Relaxed structures: Fm-3m Au(110) on Cmcm BaZnOS(011)

5 cells of Au(110) on 1 of BaZnOS(011), with [001] along [100]; the film is strained by −2.2% and −4.4% in the plane and +5.7% along its normal. The learned potential PET-MAD placed the film on the substrate, for up to three pairs of terminations. DFT then relaxed up to 6 Å on each side of the interface, with the rest of the substrate held and the rest of the film rigid, and the same atoms of each slab alone.

The interface (40 Au, 14 Ba, 14 O, 14 S and 14 Zn atoms), relaxed in r2SCAN+rVV10:
96
Lattice="3.932 0 0 0 14.2108 0 0 0 44.8" pbc="T T F"
S 1.968 3.307 7.156
Zn 0.001 4.496 7.224
Ba 0.001 11.599 7.291
O 1.964 13.232 7.772
S 1.967 9.196 7.934
O 0.001 6.119 8.124
Ba 0.001 1.097 8.494
Zn 0 8.024 8.466
Zn 1.965 12.954 9.714
Ba 1.967 5.762 9.756
S 3.93 11.865 10.308
O 1.962 0.555 10.458
O 3.931 7.764 10.517
S 3.931 3.387 10.764
Zn 1.965 2.336 11.331
Ba 1.965 9.505 11.258
Zn 0 7.189 12.42
Ba 0 14.197 12.467
S 1.966 6.087 12.944
O 1.966 1.878 13.255
O 0 8.984 13.255
S 1.966 11.88 13.566
Ba 0 3.771 14.043
Zn 0 10.779 14.089
Zn 1.966 1.39 15.173
Ba 1.966 8.398 15.219
S 0 0.288 15.696
O 1.966 3.185 16.008
O 0 10.29 16.008
S 0 6.082 16.319
Zn 1.966 4.98 16.842
Ba 1.966 12.183 16.796
Zn 0 9.802 17.926
Ba 0 2.599 17.972
S 1.966 8.7 18.449
O 1.966 4.492 18.76
O 0 11.597 18.76
S 1.966 0.283 19.072
Ba 0 6.384 19.549
Zn 0 13.392 19.595
Zn 1.967 4.049 20.682
Ba 1.967 11.065 20.734
S 0.001 3.005 21.249
O 1.966 5.832 21.511
O 0.001 12.783 21.503
S 0.001 8.748 21.716
Ba 1.968 0.664 22.259
Zn 1.968 7.621 22.266
Zn 0.002 12.586 23.513
Ba 0.003 5.289 23.58
O 0.002 0.258 23.842
O 1.968 7.196 24.179
S 1.968 11.512 24.229
S 1.969 2.929 24.673
Ba 0.003 8.903 24.79
Zn 0.004 1.525 25.217
Au 1.971 12.207 26.652
Au 1.971 0.831 26.895
Au 1.971 3.947 26.863
Au 1.97 6.719 26.965
Au 1.97 9.479 27.292
Au 0.005 2.321 28.259
Au 0.005 13.688 28.259
Au 0.005 5.201 28.405
Au 0.004 10.963 28.49
Au 0.004 8.012 28.568
Au 1.971 0.939 29.921
Au 1.971 3.733 29.858
Au 1.971 12.371 29.911
Au 1.971 6.564 30.037
Au 1.971 9.488 30.136
Au 0.005 2.353 31.46
Au 0.005 5.146 31.5
Au 0.005 8.012 31.531
Au 0.005 10.938 31.526
Au 0.005 13.751 31.473
Au 1.971 0.935 33.062
Au 1.971 3.777 33.062
Au 1.971 6.619 33.062
Au 1.971 9.461 33.062
Au 1.971 12.304 33.062
Au 0.004 2.358 34.593
Au 0.004 5.2 34.593
Au 0.004 8.042 34.593
Au 0.004 10.884 34.593
Au 0.004 13.727 34.593
Au 1.971 0.934 36.203
Au 1.971 3.776 36.203
Au 1.971 6.618 36.203
Au 1.971 9.461 36.203
Au 1.971 12.303 36.203
Au 0.008 2.355 37.626
Au 0.008 5.197 37.626
Au 0.008 8.039 37.626
Au 0.008 10.881 37.626
Au 0.008 13.723 37.626

The slab of Cmcm BaZnOS(011) alone (14 Ba, 14 O, 14 S and 14 Zn atoms), relaxed in r2SCAN+rVV10:
56
Lattice="3.932 0 0 0 14.2108 0 0 0 30.72" pbc="T T F"
S 1.968 3.307 6.51
Zn 0.001 4.496 6.578
Ba 0.001 11.599 6.645
O 1.964 13.232 7.126
S 1.967 9.196 7.288
O 0.001 6.119 7.478
Ba 0.001 1.097 7.848
Zn 0 8.024 7.82
Ba 1.967 5.762 9.11
Zn 1.965 12.954 9.068
S 3.93 11.865 9.662
O 1.962 0.555 9.812
O 3.931 7.764 9.871
S 3.931 3.387 10.118
Ba 1.965 9.505 10.612
Zn 1.965 2.336 10.685
Zn 0 7.189 11.775
Ba 0 14.197 11.821
S 1.966 6.087 12.298
O 1.966 1.878 12.609
O 0 8.984 12.609
S 1.966 11.88 12.92
Ba 0 3.771 13.397
Zn 0 10.779 13.443
Zn 1.966 1.39 14.527
Ba 1.966 8.398 14.574
S 0 0.288 15.05
O 1.966 3.185 15.362
O 0 10.29 15.362
S 0 6.082 15.673
Ba 1.966 12.183 16.15
Zn 1.966 4.98 16.196
Ba 0 2.599 17.326
Zn 0 9.802 17.28
S 1.966 8.7 17.803
O 1.966 4.492 18.114
O 0 11.597 18.114
S 1.966 0.283 18.426
Ba 0 6.384 18.903
Zn 0 13.392 18.949
Zn 1.966 4.035 20.035
Ba 1.966 11.071 20.107
S 0 2.987 20.613
O 1.966 5.809 20.925
O 3.931 12.818 20.854
S 0 8.712 21.064
Ba 1.966 0.6 21.607
Zn 1.966 7.629 21.655
Ba 0.002 5.281 22.866
Zn 0 12.551 22.893
O 0 0.247 23.238
S 1.966 11.391 23.445
O 1.965 7.336 23.596
Zn 0 1.877 24.112
Ba 3.931 8.983 24.08
S 1.966 3.059 24.255

The strained slab of Fm-3m Au(110) alone (40 Au atoms), relaxed in r2SCAN+rVV10:
40
Lattice="3.932 0 0 0 14.2108 0 0 0 24" pbc="T T F"
Au 1.973 0.928 6.74
Au 1.973 3.77 6.74
Au 1.973 6.612 6.74
Au 1.973 9.454 6.74
Au 1.973 12.296 6.74
Au 0.007 2.349 8.147
Au 0.007 5.191 8.147
Au 0.007 8.033 8.147
Au 0.007 10.875 8.147
Au 0.007 13.717 8.147
Au 1.973 0.928 9.725
Au 1.973 3.77 9.725
Au 1.973 6.612 9.725
Au 1.973 9.454 9.725
Au 1.973 12.296 9.725
Au 0.007 2.349 11.221
Au 0.007 5.191 11.221
Au 0.007 8.033 11.221
Au 0.007 10.875 11.221
Au 0.007 13.717 11.221
Au 1.972 0.928 12.781
Au 1.972 3.77 12.781
Au 1.972 6.612 12.781
Au 1.972 9.454 12.781
Au 1.972 12.296 12.781
Au 0.006 2.351 14.312
Au 0.006 5.193 14.312
Au 0.006 8.035 14.312
Au 0.006 10.877 14.312
Au 0.006 13.719 14.312
Au 1.973 0.927 15.922
Au 1.973 3.769 15.922
Au 1.973 6.611 15.922
Au 1.973 9.454 15.922
Au 1.973 12.296 15.922
Au 0.009 2.348 17.345
Au 0.009 5.19 17.345
Au 0.009 8.032 17.345
Au 0.009 10.874 17.345
Au 0.009 13.716 17.345
